Crystal record: Cs4CuAg3Po4 (I-42m)

Cs4CuAg3Po4 was built from KAgPo (P4/nmm; itself a constructed crystal) by replacing K by Cs, then replacing 25% of the Ag by Cu in an ordered pattern.

Structure relaxed by r2SCAN in our DFT code. Also run on that structure: the hybrid HSE06 (VASP). Relaxed separately: PBEsol (our DFT code) and the machine-learned potential PET-MAD-S 1.6.

Computing times, on virtual CPUs of a shared Intel Xeon server
Method | k-points | One run
r2SCAN (our DFT code) | 4×4×4 | 2.3 min on 2 CPUs
PBEsol (our DFT code) | 4×4×4 | 90 s on 2 CPUs
SCAN+rVV10 (VASP) | 4×4×4 | not given
r2SCAN+D3(BJ)-ATM (our DFT code) | 4×4×4 | 2.1 min on 2 CPUs
HSE06 (VASP) | 2×2×2 | not given
PBEsol0 (VASP) | 2×2×2 | not given
PET-MAD-S 1.6 | n/a | under 1 s on 1 CPU
One run is the wall time to compute the 12-atom cell from scratch, at fixed geometry with those k-points, plus any analysis of its bands, orbitals and charges, which differs between methods.

Spin-orbit coupling splits the 6p bands of Po by 2 eV or more, so the gaps, masses and densities of states of a method without it are rough.

The crystal is tetragonal (I-42m). Its primitive cell in extended XYZ format, in Å:
12
Lattice="5.1477 -5.1477 0 5.1477 5.1477 0 -5.1477 0 8.5224" pbc="T T T"
Cs 7.662 0 2.8
Cs 2.633 0 2.8
Cs 0 -2.514 5.722
Cs 0 2.514 5.722
Cu 0 0 0
Ag 5.148 0 0
Ag 2.574 2.574 0
Ag 2.574 -2.574 0
Po -2.694 0 7.01
Po 2.694 0 7.01
Po 5.148 2.694 1.512
Po 5.148 -2.694 1.512

At 0 K, r2SCAN finds no imaginary vibration at the zone centre, though PBEsol finds a vibration that is very soft or unstable.

Property | Method and value
Band gap (eV) | r2SCAN gives 0.67, HSE06 gives 1.00, PBEsol gives 0.22
Formation energy (eV/atom) | r2SCAN gives −0.568, PBEsol gives −0.429, PET-MAD-S 1.6 gives −0.588
Volume per atom (Å³) | r2SCAN gives 37.64, PBEsol gives 35.59, PET-MAD-S 1.6 gives 37.07
Bulk modulus (GPa) | PET-MAD-S 1.6 gives 20
Harmonic-mean electron mass (m_e) | r2SCAN gives 0.126

In r2SCAN the gap is nearly direct in this ordered cell; the valence edge is mainly Po p; the conduction edge is mainly Cs s and Po s. The hybrid PBEsol0 in the program VASP disagrees on the band gap, giving 1.53 eV.